Relaxed crystal structures

BeNiO2 (Fdd2), relaxed in r2SCAN+U:
{"group": "Fdd2", "cell": {"a": 5.913, "b": 6.386, "c": 7.391}, "sites": [["Be", "8a", 0, 0, 0], ["Ni", "8a", 0, 0, 0.4757], ["O", "16b", 0.0266, 0.2849, 0.3805]]}
